Relaxed crystal structures

AuZnGe (F-43m), relaxed in r2SCAN:
{"group": "F-43m", "cell": {"a": 6.076}, "sites": [["Au", "4c", 0.25, 0.25, 0.25], ["Zn", "4b", 0.5, 0.5, 0.5], ["Ge", "4a", 0, 0, 0]]}

Ni4Zn3Ge (Im-3m), relaxed in r2SCAN:
{"group": "Im-3m", "cell": {"a": 5.719}, "sites": [["Ni", "8c", 0.25, 0.25, 0.25], ["Zn", "6b", 0, 0.5, 0.5], ["Ge", "2a", 0, 0, 0]]}

CuZnGe (F-43m), relaxed in r2SCAN:
{"group": "F-43m", "cell": {"a": 5.712}, "sites": [["Cu", "4c", 0.25, 0.25, 0.25], ["Zn", "4b", 0.5, 0.5, 0.5], ["Ge", "4a", 0, 0, 0]]}

CuZnGe (F-43m), relaxed in PBEsol:
{"group": "F-43m", "cell": {"a": 5.693}, "sites": [["Cu", "4c", 0.25, 0.25, 0.25], ["Zn", "4b", 0.5, 0.5, 0.5], ["Ge", "4a", 0, 0, 0]]}

Li4Zn3Ge (P-4m2), relaxed in PBEsol:
{"group": "P-4m2", "cell": {"a": 4.227, "c": 6.201}, "sites": [["Ge", "1a", 0, 0, 0], ["Zn", "1c", 0.5, 0.5, 0.5], ["Zn", "2g", 0, 0.5, 0.2532], ["Li", "1b", 0.5, 0.5, 0], ["Li", "1d", 0, 0, 0.5], ["Li", "2g", 0, 0.5, 0.7501]]}

LiZnGe (F-43m), relaxed in r2SCAN:
{"group": "F-43m", "cell": {"a": 5.91}, "sites": [["Li", "4d", 0.75, 0.75, 0.75], ["Zn", "4c", 0.25, 0.25, 0.25], ["Ge", "4a", 0, 0, 0]]}

Cu2Zn2Ge (P-3m1), relaxed in r2SCAN:
{"group": "P-3m1", "cell": {"a": 4.05, "c": 5.08}, "sites": [["Ge", "1a", 0, 0, 0], ["Cu", "2d", "1/3", "2/3", 0.1431], ["Zn", "2d", "1/3", "2/3", 0.6282]]}

Cu4Zn3Ge (Im-3m), relaxed in r2SCAN:
{"group": "Im-3m", "cell": {"a": 5.89}, "sites": [["Cu", "8c", 0.25, 0.25, 0.25], ["Zn", "6b", 0, 0.5, 0.5], ["Ge", "2a", 0, 0, 0]]}

Ni4Zn3Ge5 (P-43m), relaxed in PBEsol:
{"group": "P-43m", "cell": {"a": 5.589}, "sites": [["Ni", "4e", 0.2545, 0.2545, 0.2545], ["Ge", "1a", 0, 0, 0], ["Ge", "3c", 0, 0.5, 0.5], ["Ge", "1b", 0.5, 0.5, 0.5], ["Zn", "3d", 0.5, 0, 0]]}

Li4Zn3Ge (P-4m2), relaxed in r2SCAN:
{"group": "P-4m2", "cell": {"a": 4.235, "c": 6.286}, "sites": [["Ge", "1a", 0, 0, 0], ["Zn", "1c", 0.5, 0.5, 0.5], ["Zn", "2g", 0, 0.5, 0.2515], ["Li", "1b", 0.5, 0.5, 0], ["Li", "1d", 0, 0, 0.5], ["Li", "2g", 0, 0.5, 0.7522]]}

Li7Zn5Ge3 (P-43m), relaxed in PBEsol:
{"group": "P-43m", "cell": {"a": 6.017}, "sites": [["Zn", "1a", 0, 0, 0], ["Ge", "3c", 0, 0.5, 0.5], ["Zn", "4e", 0.2567, 0.2567, 0.2567], ["Li", "4e", 0.73, 0.73, 0.73], ["Li", "3d", 0.5, 0, 0]]}

Li7Zn5Ge3 (P-43m), relaxed in r2SCAN:
{"group": "P-43m", "cell": {"a": 6.052}, "sites": [["Zn", "1a", 0, 0, 0], ["Ge", "3c", 0, 0.5, 0.5], ["Zn", "4e", 0.257, 0.257, 0.257], ["Li", "4e", 0.7291, 0.7291, 0.7291], ["Li", "3d", 0.5, 0, 0]]}

Li7Zn5Ge3 (P3m1), relaxed in r2SCAN:
{"group": "P3m1", "cell": {"a": 4.304, "c": 13.416}, "sites": [["Ge", "1b", "1/3", "2/3", 0], ["Zn", "1a", 0, 0, 0.0706], ["Li", "1c", "2/3", "1/3", 0.1361], ["Li", "1b", "1/3", "2/3", 0.2011], ["Zn", "1a", 0, 0, 0.2656], ["Ge", "1c", "2/3", "1/3", 0.3342], ["Li", "1b", "1/3", "2/3", 0.3966], ["Li", "1a", 0, 0, 0.4649], ["Zn", "1c", "2/3", "1/3", 0.5363], ["Ge", "1b", "1/3", "2/3", 0.594], ["Li", "1a", 0, 0, 0.672], ["Zn", "1c", "2/3", "1/3", 0.7529], ["Zn", "1b", "1/3", "2/3", 0.7946], ["Li", "1a", 0, 0, 0.8743], ["Li", "1c", "2/3", "1/3", 0.9399]]}

Li7Zn5Ge3 (Fmm2), relaxed in r2SCAN:
{"group": "Fmm2", "cell": {"a": 8.555, "b": 8.554, "c": 12.122}, "sites": [["Zn", "4a", 0, 0, 0], ["Ge", "4a", 0, 0, 0.5209], ["Ge", "8b", 0.25, 0.25, 0.2613], ["Zn", "8d", 0.2375, 0, 0.1393], ["Zn", "8c", 0, 0.2431, 0.3831], ["Li", "8c", 0, 0.2204, 0.1465], ["Li", "8d", 0.2267, 0, 0.3763], ["Li", "8b", 0.25, 0.25, 0.0113], ["Li", "4a", 0, 0, 0.7589]]}
